Relaxed point defects in NSrF2NaCa (P3m1)

Each is one defect in a periodic cell, named by the atoms that it adds and removes. Nearby atoms may have rearranged, and its site needn't be the most stable one. Unless it was free, the lattice is the bulk crystal's, which may come from another functional.

N in place of one Sr atom (Ca9F18N10Na9Sr8, charge -1, atomic moments summing to 1.3 μB), loosely relaxed in r2SCAN:
54
Lattice="5.3677 -3.099 -8.4437 0 6.1981 -8.4437 5.3677 3.099 8.4437" pbc="T T T"
F 5.358 1.04 -13.694
Na 5.363 3.33 -12.703
Ca 5.367 0.966 -9.658
Ca 3.544 4.107 -9.673
Ca 7.18 4.116 -9.674
N 1.759 3.146 -8.388
N 5.366 3.115 -8.447
N 8.971 3.136 -8.402
N 5.336 -2.451 -7.615
Sr 3.634 1.945 -7.052
Sr 7.093 1.945 -7.047
Sr 5.361 5.181 -7.017
Sr 1.836 5.191 -6.933
Sr 8.882 5.174 -6.93
F 1.809 1.05 -5.256
F 8.911 1.051 -5.255
F 3.565 4.152 -5.279
F 7.151 4.155 -5.278
F 5.365 7.23 -5.27
F 5.364 1.221 -5.205
F 2.002 7.208 -5.137
F 8.724 7.211 -5.133
Na 3.635 -0.008 -4.097
Na 7.094 -0.008 -4.096
Na 5.355 3.113 -4.053
Na 1.805 3.138 -4.001
Na 8.912 3.139 -3.998
Na 3.619 6.237 -4.023
Na 7.108 6.237 -4.02
F 1.885 5.225 -2.856
F 5.365 5.199 -2.853
F 8.839 5.225 -2.862
F 5.366 -0.995 -2.85
F 3.59 2.028 -2.84
F 7.131 2.042 -2.84
F 3.646 8.264 -2.791
Ca 3.616 4.174 -1.273
Ca 7.115 4.182 -1.276
Ca 5.368 7.122 -1.275
Ca 1.841 1.142 -1.24
Ca 5.373 1.061 -1.196
Ca 8.896 1.134 -1.226
N 1.917 3.181 -0.206
N 8.817 3.183 -0.213
N 5.375 9.175 -0.206
N 3.541 0.007 0.003
N 7.185 0.004 0.011
N 5.368 3.106 0.027
Sr 3.455 2.09 1.426
Sr 7.294 2.091 1.418
Sr 5.37 5.148 1.463
Na 5.366 3.075 4.42
F 5.363 5.141 5.628
F 7.092 2.078 5.66

N in place of one Sr atom (Ca9F18N10Na9Sr8, charge -3), loosely relaxed in r2SCAN:
54
Lattice="5.3677 -3.099 -8.4437 0 6.1981 -8.4437 5.3677 3.099 8.4437" pbc="T T T"
F 5.401 1.027 -13.65
F 3.474 3.962 -13.558
Na 5.395 3.132 -12.497
F 3.549 2.163 -11.316
F 5.432 5.134 -11.298
F 5.378 -1.039 -11.209
Ca 3.582 4.068 -9.639
Ca 7.213 4.102 -9.618
Ca 5.37 0.85 -9.448
N 5.399 3.067 -8.411
N 8.943 3.102 -8.357
N 3.636 6.169 -8.424
N 7.192 6.192 -8.411
N 4.192 -0.351 -7.776
Sr 3.615 1.938 -6.992
Sr 7.101 1.875 -7.007
Sr 5.41 5.135 -7.005
Sr 1.768 5.233 -7.035
Sr 9.074 5.315 -7.013
F 3.617 4.096 -5.254
F 5.418 7.214 -5.256
F 1.761 1.048 -5.216
F 8.966 1.006 -5.2
F 7.171 4.123 -5.221
F 1.956 7.132 -5.175
F 5.459 1.21 -5.114
Na 3.753 -0.101 -4.219
Na 7.144 -0.037 -4.054
Na 3.613 6.176 -4.055
Na 1.838 3.103 -3.961
Na 5.374 3.101 -4.035
Na 7.158 6.19 -4.037
Na 8.89 3.131 -3.936
F 3.639 2.05 -2.887
F 7.057 2.049 -2.872
F 1.901 5.195 -2.861
F 5.368 5.165 -2.908
F 3.609 8.144 -2.867
F 7.207 8.218 -2.887
Ca 3.626 4.161 -1.263
Ca 7.034 4.204 -1.299
Ca 5.364 7.177 -1.264
Ca 1.793 1.03 -1.174
Ca 5.423 1.064 -1.201
Ca 9.114 1.123 -0.996
N 2.011 3.12 -0.174
N 8.614 3.295 -0.245
N 5.465 9.09 -0.171
N 5.342 3.109 0.026
N 7.131 6.219 0.028
Sr 3.506 2.061 1.41
Sr 5.378 5.155 1.444
Sr 7.293 2.1 1.455
Na 5.389 3.053 4.486

N in place of one Sr atom (Ca9F18N10Na9Sr8, charge +2, atomic moments summing to 0.5 μB), loosely relaxed in r2SCAN:
54
Lattice="5.3677 -3.099 -8.4437 0 6.1981 -8.4437 5.3677 3.099 8.4437" pbc="T T T"
F 5.367 1.102 -13.742
Na 5.37 3.244 -12.62
Ca 5.363 1.093 -9.769
Ca 3.574 4.123 -9.678
Ca 7.162 4.131 -9.664
N 5.365 3.054 -8.455
N 6.624 -0.328 -8.274
N 5.396 -2.45 -8.243
N 4.178 -0.334 -8.195
N 5.396 -1.036 -8.141
Sr 3.661 1.99 -6.977
Sr 7.065 1.999 -6.966
Sr 5.372 5.168 -7.031
Sr 1.776 5.272 -6.976
Sr 8.965 5.278 -6.965
F 1.844 0.999 -5.294
F 8.887 0.997 -5.302
F 3.578 4.13 -5.345
F 7.15 4.133 -5.336
F 5.365 7.231 -5.342
F 5.37 1.258 -5.151
F 1.985 7.118 -5.154
F 8.745 7.115 -5.148
Na 3.712 -0.076 -4.184
Na 7.05 -0.068 -4.165
Na 1.811 3.118 -4.061
Na 8.913 3.116 -4.055
Na 5.353 3.142 -4.02
Na 3.609 6.175 -4.012
Na 7.107 6.183 -4.021
F 5.377 -1.034 -2.831
F 10.723 2.07 -2.8
F 3.532 2.182 -2.725
F 7.202 2.181 -2.716
F 1.86 5.069 -2.719
F 8.868 5.072 -2.72
F 5.347 5.169 -2.746
F 7.031 8.245 -2.726
F 3.7 8.252 -2.715
Ca 1.859 0.99 -1.341
Ca 8.907 1.013 -1.314
Ca 3.646 4.176 -1.26
Ca 7.037 4.197 -1.29
Ca 5.359 7.128 -1.269
Ca 5.375 1.04 -1.228
N 3.549 0.014 -0.019
N 7.205 0.027 -0.01
N 5.361 3.126 0.013
N 3.594 6.186 0.02
N 7.131 6.187 0.008
Sr 3.478 2.018 1.469
Sr 7.267 2.033 1.469
Sr 5.364 5.167 1.513
Na 5.359 3.068 4.384

N in place of one Sr atom (Ca9F18N10Na9Sr8, charge -2, atomic moments summing to 0.7 μB), loosely relaxed in r2SCAN:
54
Lattice="5.3677 -3.099 -8.4437 0 6.1981 -8.4437 5.3677 3.099 8.4437" pbc="T T T"
F 5.354 0.974 -13.662
Na 5.35 3.333 -12.784
Ca 5.377 0.976 -9.682
Ca 3.55 4.126 -9.664
Ca 7.178 4.122 -9.66
N 1.764 3.131 -8.413
N 5.372 3.109 -8.446
N 8.974 3.118 -8.401
N 7.155 6.18 -8.425
N 5.06 -2.615 -7.541
Sr 7.082 1.91 -7.063
Sr 3.612 1.985 -7.064
Sr 5.331 5.181 -7.03
Sr 1.729 5.278 -6.991
Sr 8.816 5.095 -6.86
F 1.817 1.03 -5.253
F 8.915 1.048 -5.25
F 3.559 4.17 -5.27
F 5.36 7.236 -5.259
F 5.361 1.211 -5.219
F 7.09 4.143 -5.212
F 2.035 7.234 -5.166
F 8.686 7.234 -5.09
Na 3.664 -0.001 -4.114
Na 7.139 -0.01 -4.072
Na 5.345 3.112 -4.054
Na 1.806 3.169 -4.019
Na 3.611 6.228 -4.025
Na 7.084 6.233 -4
Na 8.913 3.092 -3.938
F 5.39 -1.002 -2.877
F 0.031 2.084 -2.865
F 3.606 2.062 -2.881
F 7.063 2.075 -2.859
F 1.86 5.249 -2.873
F 8.867 5.241 -2.886
F 5.347 5.205 -2.848
F 3.596 8.245 -2.811
Ca 1.87 1.119 -1.289
Ca 3.633 4.179 -1.271
Ca 7.117 4.168 -1.28
Ca 5.421 1.067 -1.2
Ca 5.374 7.184 -1.249
Ca 9.044 1.089 -1.025
N 0.158 -0.082 -0.249
N 1.922 3.172 -0.219
N 8.841 3.251 -0.22
N 3.584 0.029 -0.023
N 5.389 3.109 0.039
Sr 3.487 2.09 1.392
Sr 7.377 2.074 1.409
Sr 5.393 5.155 1.46
Na 5.347 3.082 4.434
F 7.104 2.076 5.649

N in place of one Ca atom (Ca8F18N10Na9Sr9, charge +1), loosely relaxed in r2SCAN:
54
Lattice="5.3677 -3.099 -8.4437 0 6.1981 -8.4437 5.3677 3.099 8.4437" pbc="T T T"
F 5.287 1.064 -13.851
F 3.468 4.133 -13.807
F 7.16 4.147 -13.657
Na 5.424 3.053 -12.468
F 3.669 2.167 -11.261
Ca 3.533 4.273 -9.853
Ca 5.548 1.009 -9.704
N 7.154 2.813 -8.871
N 3.651 0.153 -8.541
N 3.628 6.137 -8.455
N 10.69 6.145 -8.464
N 7.152 -0.061 -8.254
N 5.981 3.045 -8.289
N 8.326 3.046 -8.287
Sr 3.65 2.187 -7.165
Sr 5.524 5.248 -7.089
Sr 8.797 5.253 -7.094
Sr 5.274 -1.07 -6.993
Sr 1.789 5.185 -7.033
Sr 7.156 1.773 -6.422
F 1.787 1.212 -5.485
F 3.656 4.16 -5.412
F 5.472 7.228 -5.371
F 5.066 1.148 -5.335
F 7.16 4.123 -5.161
Na 1.793 3.033 -4.186
Na 3.487 0.11 -4.116
Na 7.156 6.229 -4.115
Na 5.241 3.191 -4.006
Na 9.072 3.194 -4.007
Na 3.534 6.153 -4.027
Na 7.164 -0.577 -3.365
F 1.801 4.877 -3.083
F 5.046 -0.981 -2.952
F 7.154 1.931 -2.931
F 1.794 -0.958 -2.835
F 0.122 2.118 -2.793
F 3.463 2.113 -2.795
F 5.3 5.27 -2.824
Ca 5.42 7.372 -1.406
Ca 5.377 1.089 -1.29
Ca 8.93 1.086 -1.286
Ca 3.395 4.107 -1.254
Ca 7.154 4.194 -1.338
Ca 1.797 1.065 -1.187
N 5.295 3.255 -0.092
N 7.16 6.262 -0.134
N 7.152 0.287 0.023
Sr 5.305 5.293 1.281
Sr 3.668 2.032 1.445
Sr 7.162 2.254 1.372
F 3.88 4.248 3.105
Na 5.465 3.216 4.326
F 3.911 2.122 5.494

N in place of one Ca atom (Ca8F18N10Na9Sr9, charge +3), loosely relaxed in r2SCAN:
54
Lattice="5.3677 -3.099 -8.4437 0 6.1981 -8.4437 5.3677 3.099 8.4437" pbc="T T T"
F 7.159 4.128 -13.64
Na 5.538 3.189 -12.235
F 3.714 2.144 -11.204
Ca 5.49 0.978 -9.767
Ca 3.595 4.261 -9.771
N 7.162 4.125 -8.657
N 5.97 3.441 -8.613
N 8.356 3.436 -8.611
N 7.161 5.5 -8.616
N 7.158 0.037 -8.375
N 3.613 6.178 -8.376
N 10.702 6.18 -8.373
Sr 3.563 2.062 -7.129
Sr 5.356 -1.023 -6.963
Sr 1.79 5.15 -6.964
Sr 7.156 1.968 -6.851
Sr 5.287 5.212 -6.86
Sr 9.031 5.214 -6.856
F 1.79 1.038 -5.542
F 5.258 1.148 -5.399
F 9.057 1.146 -5.403
F 3.627 3.988 -5.403
F 10.692 3.983 -5.403
F 5.522 7.267 -5.405
F 8.787 7.27 -5.407
F 7.158 4.132 -5.275
Na 3.498 0.049 -4.151
Na 1.79 2.999 -4.154
Na 5.305 3.071 -4.018
Na 9.01 3.064 -4.021
Na 7.155 6.269 -4.02
Na 7.159 -0.2 -3.785
Na 3.421 6.296 -3.794
F 5.089 -0.873 -2.92
F 1.794 4.838 -2.921
F 1.794 -0.969 -2.772
F 7.156 1.907 -2.759
F 0.058 2.035 -2.77
F 3.524 2.034 -2.771
F 5.238 5.245 -2.76
Ca 5.264 0.958 -1.327
Ca 9.053 0.957 -1.324
Ca 3.456 4.083 -1.323
Ca 7.158 4.128 -1.336
Ca 5.356 7.364 -1.325
Ca 1.789 1.032 -1.19
N 5.344 3.092 -0.076
N 8.967 3.09 -0.074
N 7.157 6.217 -0.076
Sr 7.154 2.093 1.311
Sr 5.374 5.166 1.307
Sr 3.592 2.072 1.481
Na 5.457 3.154 4.291
F 3.867 2.23 5.523

N in place of one Ca atom (Ca8F18N10Na9Sr9, charge -1, atomic moments summing to 1.3 μB), loosely relaxed in r2SCAN:
54
Lattice="5.3677 -3.099 -8.4437 0 6.1981 -8.4437 5.3677 3.099 8.4437" pbc="T T T"
Ca 5.383 0.713 -10.027
Ca 3.555 4.278 -9.772
Na 7.206 4.259 -9.707
N 5.367 2.731 -9.081
N 1.861 3.115 -8.53
N 5.353 3.586 -8.149
Sr 7.167 2.062 -7.154
Sr 5.353 -1.077 -7.051
Sr 3.593 2.039 -7.138
Sr 8.931 5.144 -7.015
Sr 1.759 5.157 -6.988
Sr 5.355 5.491 -6.809
F 3.407 -1.944 -5.381
F 5.364 1.047 -5.401
F 1.898 1.074 -5.383
F 8.858 1.066 -5.4
F 3.605 4.082 -5.366
F 7.094 4.096 -5.356
Na 1.86 3.008 -4.186
Na 8.883 3.03 -4.195
Na 7.069 -0.071 -4.06
Na 3.603 0.005 -4.119
Na 5.349 3.064 -4.097
Na 7.258 6.198 -4.056
Na 3.388 6.216 -3.969
F 8.705 4.866 -2.952
F 3.587 2.003 -2.889
F 7.14 1.971 -2.893
F 2 4.781 -2.937
F 5.352 5.215 -2.923
F 1.851 -1.003 -2.837
F 5.235 -0.759 -2.797
Ca 8.887 0.941 -1.251
Ca 1.8 0.983 -1.262
Ca 3.559 4.143 -1.326
Ca 7.178 4.126 -1.341
Ca 5.33 7.209 -1.267
Ca 5.391 1.021 -1.245
N 1.743 3.076 -0.084
N 5.363 3.112 -0.105
N 8.992 3.086 -0.116
N 3.553 0.013 0.027
N 3.613 6.156 0.004
N 5.361 9.264 -0.034
N 7.15 0.094 0.109
Sr 5.386 5.15 1.335
Sr 3.553 2.141 1.353
Sr 7.181 2.157 1.366
F 1.957 1.137 3.049
F 5.384 6.971 3.05
F 5.378 1.213 3.186
Na 5.364 3.072 4.392
F 5.394 5.006 5.503
F 3.623 2.122 5.579

N in place of one Ca atom (Ca8F18N10Na9Sr9, charge -3), loosely relaxed in r2SCAN:
54
Lattice="5.3677 -3.099 -8.4437 0 6.1981 -8.4437 5.3677 3.099 8.4437" pbc="T T T"
F 5.312 1.058 -13.796
F 3.598 4.093 -13.797
Na 5.372 3.079 -12.581
F 6.788 1.788 -11.463
Na 6.817 4.331 -9.921
Ca 5.405 1.1 -9.755
Ca 3.542 4.125 -9.714
N 8.511 3.353 -9.089
N 1.851 3.091 -8.461
N 5.224 3.112 -8.467
Sr 7.227 2.17 -7.235
Sr 8.894 5.054 -7.241
Sr 5.37 -1.034 -7.126
Sr 3.624 2.027 -7.092
Sr 5.347 5.179 -7.105
Sr 1.773 5.142 -7.022
F 6.969 -1.958 -5.416
F 5.409 1.033 -5.355
F 8.895 1.067 -5.354
F 3.596 3.905 -5.377
F 7.135 4.143 -5.378
F 1.906 0.969 -5.186
Na 3.616 -0.022 -4.1
Na 7.175 0.008 -4.136
Na 1.876 3.057 -4.07
Na 5.378 3.121 -4.125
Na 8.97 3.085 -4.13
Na 7.143 6.179 -4.126
F 5.261 -0.97 -2.961
F 9.003 -0.572 -3.022
F 0.086 2.017 -2.953
F 3.636 2.057 -2.884
F 7.115 2.118 -2.935
F 8.882 5.177 -2.936
F 7.196 8.222 -2.881
F 5.586 5.042 -2.806
Ca 1.784 1.039 -1.28
Ca 8.907 0.966 -1.312
Ca 5.355 1.067 -1.271
Ca 7.174 4.124 -1.266
Ca 3.65 4.227 -1.281
Ca 5.321 7.124 -1.282
N 1.816 3.109 -0.065
N 8.982 3.078 -0.129
N 3.529 0.029 -0.035
N 7.076 0.124 -0.02
N 5.41 3.047 -0.018
N 4.041 5.93 0.283
Sr 3.593 2.093 1.42
Sr 7.215 2.05 1.357
Sr 5.566 5.05 1.561
F 5.575 1.133 3.066
Na 5.45 3.045 4.372
N 5.376 3.074 8.374

N in place of one Ca atom (Ca8F18N10Na9Sr9, charge +2, atomic moments summing to 0.7 μB), loosely relaxed in r2SCAN:
54
Lattice="5.3677 -3.099 -8.4437 0 6.1981 -8.4437 5.3677 3.099 8.4437" pbc="T T T"
F 5.298 1.08 -13.872
F 7.162 4.002 -13.826
Na 5.379 3.116 -12.554
F 3.651 2.164 -11.283
Na 7.17 4.857 -10.532
Ca 3.496 4.271 -9.879
Ca 5.475 0.942 -9.743
N 7.141 3.352 -8.697
N 3.644 0.123 -8.514
N 8.338 3.019 -8.363
N 7.152 0.009 -8.321
N 5.948 3.018 -8.35
Sr 3.579 2.155 -7.129
Sr 1.782 5.192 -7.068
Sr 5.464 5.281 -7.13
Sr 8.862 5.269 -7.135
Sr 5.313 -1.07 -6.985
Sr 7.156 1.713 -6.429
F 1.79 1.203 -5.5
F 5.061 1.187 -5.355
F 7.163 4.117 -5.408
F 3.651 4.18 -5.436
F 5.458 7.19 -5.418
F 8.851 7.185 -5.419
Na 1.797 3.124 -4.161
Na 3.553 0.093 -4.107
Na 5.296 3.228 -4.056
Na 9.015 3.226 -4.059
Na 3.576 6.213 -4.109
Na 7.156 6.196 -4.147
F 5.1 -1.069 -2.91
F 1.798 -0.955 -2.87
F 7.154 2.331 -2.885
F 1.791 4.973 -2.855
F 0.089 2.143 -2.809
F 3.5 2.141 -2.806
F 5.311 5.267 -2.833
Ca 5.36 1.133 -1.353
Ca 8.956 1.136 -1.367
Ca 5.464 7.377 -1.44
Ca 3.464 4.038 -1.289
Ca 7.163 4.188 -1.346
Ca 1.791 1.074 -1.235
N 3.623 -0.021 -0.072
N 10.686 -0.014 -0.081
N 7.164 0.168 -0.103
N 5.307 3.234 -0.074
N 7.157 6.264 -0.146
Sr 7.156 2.195 1.335
Sr 5.365 5.263 1.32
Sr 3.638 2.039 1.452
F 3.885 4.285 3.083
Na 5.405 3.201 4.33
F 3.864 2.033 5.527

N in place of one Ca atom (Ca8F18N10Na9Sr9, charge -2, atomic moments summing to 0.6 μB), loosely relaxed in r2SCAN:
54
Lattice="5.3677 -3.099 -8.4437 0 6.1981 -8.4437 5.3677 3.099 8.4437" pbc="T T T"
F 5.293 1.024 -13.815
F 3.601 4.075 -13.812
Na 5.399 3.087 -12.568
F 6.833 1.791 -11.448
Na 6.811 4.32 -9.93
Ca 5.391 1.085 -9.773
Ca 3.554 4.129 -9.707
N 8.558 3.272 -9.2
N 1.83 3.086 -8.473
N 5.247 3.101 -8.458
Sr 7.186 2.134 -7.225
Sr 8.923 5.158 -7.151
Sr 5.376 -1.029 -7.121
Sr 3.615 2.034 -7.085
Sr 5.356 5.162 -7.065
Sr 1.789 5.148 -7.019
F 6.98 -1.965 -5.42
F 5.426 1.044 -5.378
F 8.909 1.088 -5.371
F 3.588 3.915 -5.384
F 7.172 4.119 -5.377
F 1.88 0.977 -5.221
Na 3.602 -0.009 -4.097
Na 7.177 -0.003 -4.132
Na 1.853 3.057 -4.09
Na 5.381 3.121 -4.128
Na 8.955 3.081 -4.104
Na 7.134 6.181 -4.122
F 9.005 -0.595 -2.999
F 5.256 -0.948 -2.935
F 0.076 2.023 -2.93
F 3.624 2.071 -2.863
F 7.112 2.088 -2.907
F 8.909 5.19 -2.922
F 7.181 8.236 -2.865
F 5.577 5.04 -2.82
Ca 1.785 1.025 -1.265
Ca 5.364 1.043 -1.255
Ca 8.924 0.989 -1.314
Ca 3.608 4.103 -1.333
Ca 7.176 4.13 -1.29
Ca 5.365 7.183 -1.3
N 1.817 3.109 -0.069
N 8.972 3.086 -0.118
N 5.37 9.27 -0.056
N 3.555 0.02 -0.026
N 7.122 0.083 0.01
N 5.381 3.092 -0.032
N 3.972 6.025 0.264
Sr 3.583 2.077 1.428
Sr 7.207 2.064 1.358
Sr 5.556 5.066 1.536
F 5.562 1.14 3.052
Na 5.425 3.063 4.359

Na in place of one F atom (Ca9F17N9Na10Sr9, charge +2), relaxed in r2SCAN:
54
Lattice="5.3677 -3.099 -8.4437 0 6.1981 -8.4437 5.3677 3.099 8.4437" pbc="T T T"
N 5.373 3.101 -16.832
F 5.368 0.92 -13.78
F 3.725 4.222 -13.433
F 6.986 4.228 -13.407
Na 5.373 2.585 -12.455
Ca 5.374 1 -9.665
Ca 3.475 4.073 -9.664
Ca 7.273 4.071 -9.657
N 5.368 3.102 -8.544
N 3.584 0.002 -8.391
N 7.162 0.003 -8.385
N 1.801 3.105 -8.429
N 8.944 3.105 -8.419
Sr 5.375 5.167 -7.112
Sr 5.372 -1.031 -7.023
Sr 3.587 2.074 -7.017
Sr 7.158 2.077 -7.02
Sr 1.802 5.163 -7.016
Sr 8.945 5.169 -7.021
F 1.688 1.094 -5.338
F 9.045 1.092 -5.34
F 3.591 4.142 -5.301
F 7.145 4.141 -5.299
F 5.367 7.219 -5.301
F 5.359 0.855 -4.973
Na 1.796 3.103 -4.059
Na 8.951 3.1 -4.059
Na 3.129 0.263 -4.011
Na 7.603 0.258 -4.01
Na 5.371 3.168 -4.023
Na 3.637 6.17 -4.025
Na 7.105 6.169 -4.022
Na 5.346 -1.029 -3.909
F 0.01 2.069 -2.813
F 3.532 2.137 -2.827
F 7.218 2.136 -2.828
F 1.827 5.088 -2.826
F 8.923 5.088 -2.824
F 5.372 5.17 -2.789
Ca 1.762 1.054 -1.222
Ca 8.981 1.05 -1.221
Ca 5.371 1.16 -1.219
Ca 3.568 4.128 -1.228
Ca 7.179 4.124 -1.228
Ca 5.368 7.249 -1.227
N 3.58 0.003 -0.098
N 7.159 0.006 -0.095
N 5.374 3.094 0.013
Sr 3.593 2.063 1.425
Sr 7.162 2.062 1.426
Sr 5.376 5.168 1.422
Na 5.371 3.1 4.387
F 3.668 2.081 5.617
F 7.081 2.079 5.621

Na in place of one F atom (Ca9F17N9Na10Sr9, charge -2), loosely relaxed in r2SCAN:
54
Lattice="5.3677 -3.099 -8.4437 0 6.1981 -8.4437 5.3677 3.099 8.4437" pbc="T T T"
Na 5.254 2.611 -12.382
Ca 5.373 0.964 -9.667
Ca 7.161 4.112 -9.663
Ca 3.618 4.086 -9.618
N 1.825 3.069 -8.454
N 5.387 3.065 -8.402
N 0.004 6.153 -8.38
N 3.585 6.153 -8.378
N 7.18 6.153 -8.371
Sr 7.222 2.026 -7.059
Sr 5.382 -1.03 -7.04
Sr 3.595 1.994 -6.983
Sr 1.774 5.126 -6.964
Sr 8.961 5.086 -6.997
Sr 5.408 5.133 -6.923
F 3.689 -0.001 -5.604
F 9.063 1.044 -5.315
F 0.032 3.92 -5.297
F 7.131 3.908 -5.293
F 3.559 4.066 -5.273
F 1.973 7.24 -5.332
F 5.227 7.242 -5.251
F 5.969 1.047 -5.224
Na 5.104 -0.838 -4.185
Na 8.966 3.018 -4.062
Na 7.553 0.142 -3.968
Na 5.477 2.943 -4.007
Na 1.725 3.095 -4.043
Na 3.551 6.183 -3.999
Na 7.094 6.163 -3.987
Na 2.831 0.299 -3.769
F 5.324 5.093 -2.879
F 0.026 1.997 -2.762
F 7.342 2.109 -2.763
F 3.41 2.201 -2.839
F 1.81 5.013 -2.841
F 3.706 8.262 -2.77
F 9.021 4.78 -2.692
Ca 3.603 4.071 -1.291
Ca 7.232 4.058 -1.254
Ca 8.965 0.997 -1.185
Ca 5.384 7.222 -1.245
Ca 1.765 0.995 -1.148
Ca 5.42 0.977 -1.135
N 8.981 3.044 -0.067
N 3.6 6.164 -0.088
N 1.814 3.049 -0.014
N 5.403 3.055 -0.022
Sr 5.386 5.126 1.347
Sr 3.609 2.056 1.432
Sr 7.244 2.076 1.495
F 6.776 4.282 3.235
Na 5.257 3.093 4.395
F 6.795 2.185 5.73

Na in place of one F atom (Ca9F17N9Na10Sr9, charge -4), loosely relaxed in r2SCAN:
54
Lattice="5.3677 -3.099 -8.4437 0 6.1981 -8.4437 5.3677 3.099 8.4437" pbc="T T T"
Na 4.921 3.081 -12.633
Na 7.517 3.942 -12.462
F 6.338 2.483 -11.203
F 2.187 5.045 -11.184
Ca 5.328 1.052 -9.711
Ca 3.648 4.106 -9.674
Ca 7.176 4.13 -9.693
N 3.587 0.011 -8.445
N 1.791 3.101 -8.436
N 5.388 3.063 -8.439
N 3.618 6.193 -8.449
Sr 5.415 -1.046 -7.162
Sr 7.164 2.041 -7.1
Sr 5.458 5.136 -7.122
Sr 1.831 5.183 -7.081
Sr 8.99 5.195 -7.105
Sr 3.581 2.076 -6.996
F 1.916 0.907 -5.452
F 4.159 3.94 -5.509
F 5.791 6.909 -5.511
F 5.3 1.156 -5.367
F 7.239 4.113 -5.42
F 8.807 7.245 -5.368
F 8.837 1.339 -5.335
F 10.393 4.114 -5.323
Na 6.983 0.427 -4.202
Na 4.417 5.72 -4.237
Na 3.577 0.003 -4.091
Na 8.755 3.218 -4.062
Na 5.341 2.988 -3.984
Na 1.42 3.454 -3.967
Na 7.239 6.284 -4.01
F 5.863 4.887 -2.867
F 7.096 2.184 -2.798
F 10.334 2.332 -2.833
F 8.821 5.188 -2.796
F 5.229 -0.967 -2.726
F 8.142 -0.519 -2.748
F 3.892 1.782 -2.731
Ca 1.904 0.985 -1.354
Ca 8.94 1.064 -1.288
Ca 3.653 4.115 -1.257
Ca 5.425 7.201 -1.264
Ca 5.441 0.994 -1.239
Ca 7.194 4.127 -1.196
N 1.83 3.091 -0.144
N 7.214 0.015 -0.005
N 5.385 3.114 0.01
N 3.606 6.196 -0.009
Sr 3.592 2.049 1.36
Sr 7.179 2.063 1.417
Sr 5.39 5.173 1.452
Na 5.026 3.26 4.415
N 5.423 3.09 8.302

Na in place of one F atom (Ca9F17N9Na10Sr9, charge +1, atomic moments summing to 0.3 μB), relaxed in r2SCAN:
54
Lattice="5.3677 -3.099 -8.4437 0 6.1981 -8.4437 5.3677 3.099 8.4437" pbc="T T T"
N 5.371 3.101 -16.859
F 5.369 0.93 -13.739
F 3.655 4.178 -13.612
F 7.073 4.176 -13.614
Na 5.376 2.614 -12.405
Ca 5.373 1.026 -9.647
Ca 3.539 4.11 -9.632
Ca 7.208 4.107 -9.626
N 3.58 0.004 -8.417
N 7.162 0.005 -8.413
N 1.796 3.106 -8.438
N 5.369 3.1 -8.444
N 8.948 3.104 -8.433
Sr 5.373 -1.03 -7.095
Sr 3.581 2.076 -7.01
Sr 7.162 2.078 -7.01
Sr 1.799 5.161 -7.01
Sr 5.373 5.166 -7.009
Sr 8.943 5.164 -7.012
F 1.698 1.089 -5.295
F 9.037 1.088 -5.296
F 3.579 4.134 -5.262
F 7.154 4.134 -5.26
F 5.366 7.231 -5.262
F 5.362 0.944 -5.171
Na 5.364 -1.031 -4.208
Na 7.581 0.244 -3.959
Na 3.158 0.25 -3.961
Na 1.787 3.099 -4.038
Na 5.369 3.135 -4.006
Na 8.957 3.1 -4.04
Na 3.611 6.18 -4.006
Na 7.127 6.181 -4.007
F 0.008 2.07 -2.806
F 3.513 2.14 -2.823
F 7.234 2.138 -2.823
F 1.82 5.072 -2.823
F 8.928 5.073 -2.824
F 5.373 5.167 -2.815
Ca 1.785 1.04 -1.203
Ca 8.958 1.039 -1.204
Ca 5.372 1.088 -1.186
Ca 3.573 4.129 -1.232
Ca 7.17 4.129 -1.232
Ca 5.371 7.244 -1.232
N 3.58 0.005 0.002
N 7.159 0.005 -0.003
N 5.37 3.1 0.008
Sr 3.593 2.066 1.435
Sr 7.155 2.066 1.433
Sr 5.375 5.168 1.411
Na 5.372 3.108 4.404
F 3.68 2.094 5.62
F 7.066 2.093 5.619

Na in place of one F atom (Ca9F17N9Na10Sr9, charge -1, atomic moments summing to 0.2 μB), relaxed in r2SCAN:
54
Lattice="5.3677 -3.099 -8.4437 0 6.1981 -8.4437 5.3677 3.099 8.4437" pbc="T T T"
F 5.383 0.851 -13.724
F 7.304 4.169 -13.738
Na 5.316 2.609 -12.369
Ca 5.363 0.974 -9.672
Ca 3.602 4.07 -9.6
Ca 7.163 4.096 -9.65
N 5.379 3.047 -8.398
N 1.818 3.059 -8.43
N 0.005 6.156 -8.381
N 3.576 6.162 -8.407
N 7.173 6.156 -8.387
Sr 5.383 -1.039 -7.065
Sr 7.207 2.031 -7.051
Sr 3.593 1.962 -6.977
Sr 1.792 5.123 -6.973
Sr 5.388 5.125 -6.964
Sr 8.953 5.075 -7.022
F 3.666 -0.105 -5.596
F 9.057 1.046 -5.306
F 7.15 4.02 -5.265
F 3.58 4.075 -5.268
F 5.301 7.205 -5.255
F 5.926 1.096 -5.174
Na 5.147 -0.81 -4.207
Na 7.566 0.155 -3.978
Na 5.457 3.018 -4.008
Na 8.967 3.014 -4.039
Na 1.759 3.102 -4.043
Na 7.109 6.107 -3.972
Na 3.573 6.176 -4.003
Na 2.828 0.304 -3.769
F 5.362 5.098 -2.854
F 0.027 1.996 -2.77
F 7.293 2.089 -2.765
F 3.489 2.179 -2.84
F 1.835 5.021 -2.836
F 3.688 8.258 -2.784
F 8.949 4.859 -2.749
Ca 3.592 4.076 -1.274
Ca 1.754 0.992 -1.155
Ca 5.407 0.996 -1.16
Ca 8.958 0.992 -1.199
Ca 7.212 4.065 -1.247
Ca 5.384 7.212 -1.227
N 8.973 3.045 -0.087
N 3.591 6.166 -0.065
N 1.812 3.056 -0.01
N 5.39 3.054 -0.009
Sr 3.601 2.043 1.429
Sr 5.375 5.131 1.367
Sr 7.212 2.063 1.462
F 6.794 4.287 3.239
Na 5.268 3.073 4.393
F 6.831 2.1 5.692
